Relaxed crystal structures

ThNi (Pnma), relaxed in r2SCAN+rVV10:
{"group": "Pnma", "cell": {"a": 13.897, "b": 4.255, "c": 5.7}, "sites": [["Th", "4c", 0.216, 0.25, 0.547], ["Th", "4c", 0.9661, 0.25, 0.7497], ["Ni", "4c", 0.1441, 0.25, 0.0403], ["Ni", "4c", 0.8952, 0.25, 0.2295]]}

LaThNi2 (Pmmn), relaxed in r2SCAN+rVV10:
{"group": "Pmmn", "origin": 2, "cell": {"a": 3.703, "b": 4.253, "c": 11.097}, "sites": [["La", "2a", 0.25, 0.25, 0.1189], ["Ni", "2a", 0.25, 0.25, 0.8097], ["Ni", "2b", 0.25, 0.75, 0.6525], ["Th", "2b", 0.25, 0.75, 0.3839]]}

SrTh3Ni4 (Pmmn), relaxed in r2SCAN+rVV10:
{"group": "Pmmn", "origin": 2, "cell": {"a": 3.771, "b": 4.186, "c": 22.903}, "sites": [["Sr", "2a", 0.25, 0.25, 0.0684], ["Ni", "2a", 0.25, 0.25, 0.8755], ["Ni", "2b", 0.25, 0.75, 0.8088], ["Th", "2b", 0.25, 0.75, 0.2061], ["Th", "2b", 0.25, 0.75, 0.6817], ["Ni", "2b", 0.25, 0.75, 0.3437], ["Ni", "2a", 0.25, 0.25, 0.4191], ["Th", "2a", 0.25, 0.25, 0.5531]]}

CaTh3Ni4 (Pmmn), no spin, relaxed in r2SCAN+rVV10:
{"group": "Pmmn", "origin": 2, "cell": {"a": 3.722, "b": 4.205, "c": 21.804}, "sites": [["Ca", "2a", 0.25, 0.25, 0.0542], ["Ni", "2a", 0.25, 0.25, 0.9003], ["Ni", "2b", 0.25, 0.75, 0.8277], ["Th", "2b", 0.25, 0.75, 0.1878], ["Th", "2b", 0.25, 0.75, 0.6931], ["Ni", "2b", 0.25, 0.75, 0.3353], ["Ni", "2a", 0.25, 0.25, 0.4171], ["Th", "2a", 0.25, 0.25, 0.5586]]}

NaTh4Ni4 (Pmmn), no spin, relaxed in r2SCAN+rVV10:
{"group": "Pmmn", "origin": 2, "cell": {"a": 3.668, "b": 4.107, "c": 27.218}, "sites": [["Na", "2a", 0.25, 0.25, 0.0418], ["Th", "2a", 0.25, 0.25, 0.8612], ["Ni", "2a", 0.25, 0.25, 0.1588], ["Ni", "2b", 0.25, 0.75, 0.2185], ["Th", "2b", 0.25, 0.75, 0.7488], ["Th", "2b", 0.25, 0.75, 0.338], ["Ni", "2b", 0.25, 0.75, 0.6301], ["Ni", "2a", 0.25, 0.25, 0.5675], ["Th", "2a", 0.25, 0.25, 0.451]]}

NaTh4Ni4 (Pmmn), relaxed in r2SCAN+rVV10:
{"group": "Pmmn", "origin": 2, "cell": {"a": 3.668, "b": 4.143, "c": 27.102}, "sites": [["Na", "2a", 0.25, 0.25, 0.0408], ["Th", "2a", 0.25, 0.25, 0.863], ["Ni", "2a", 0.25, 0.25, 0.1586], ["Ni", "2b", 0.25, 0.75, 0.2191], ["Th", "2b", 0.25, 0.75, 0.7514], ["Th", "2b", 0.25, 0.75, 0.3396], ["Ni", "2b", 0.25, 0.75, 0.6319], ["Ni", "2a", 0.25, 0.25, 0.5681], ["Th", "2a", 0.25, 0.25, 0.4513]]}

Th2Ni2In (P4/mbm), relaxed in r2SCAN+rVV10:
{"group": "P4/mbm", "cell": {"a": 7.579, "c": 3.709}, "sites": [["Th", "4h", 0.1732, 0.6732, 0.5], ["Ni", "4g", 0.3752, 0.8752, 0], ["In", "2a", 0, 0, 0]]}

KTh4Ni4 (Pmmn), no spin, relaxed in r2SCAN+rVV10:
{"group": "Pmmn", "origin": 2, "cell": {"a": 3.696, "b": 4.082, "c": 30.079}, "sites": [["K", "2a", 0.25, 0.25, 0.0651], ["Th", "2a", 0.25, 0.25, 0.8263], ["Ni", "2a", 0.25, 0.25, 0.1909], ["Ni", "2b", 0.25, 0.75, 0.2452], ["Th", "2b", 0.25, 0.75, 0.725], ["Th", "2b", 0.25, 0.75, 0.3533], ["Ni", "2b", 0.25, 0.75, 0.6177], ["Ni", "2a", 0.25, 0.25, 0.5608], ["Th", "2a", 0.25, 0.25, 0.4555]]}
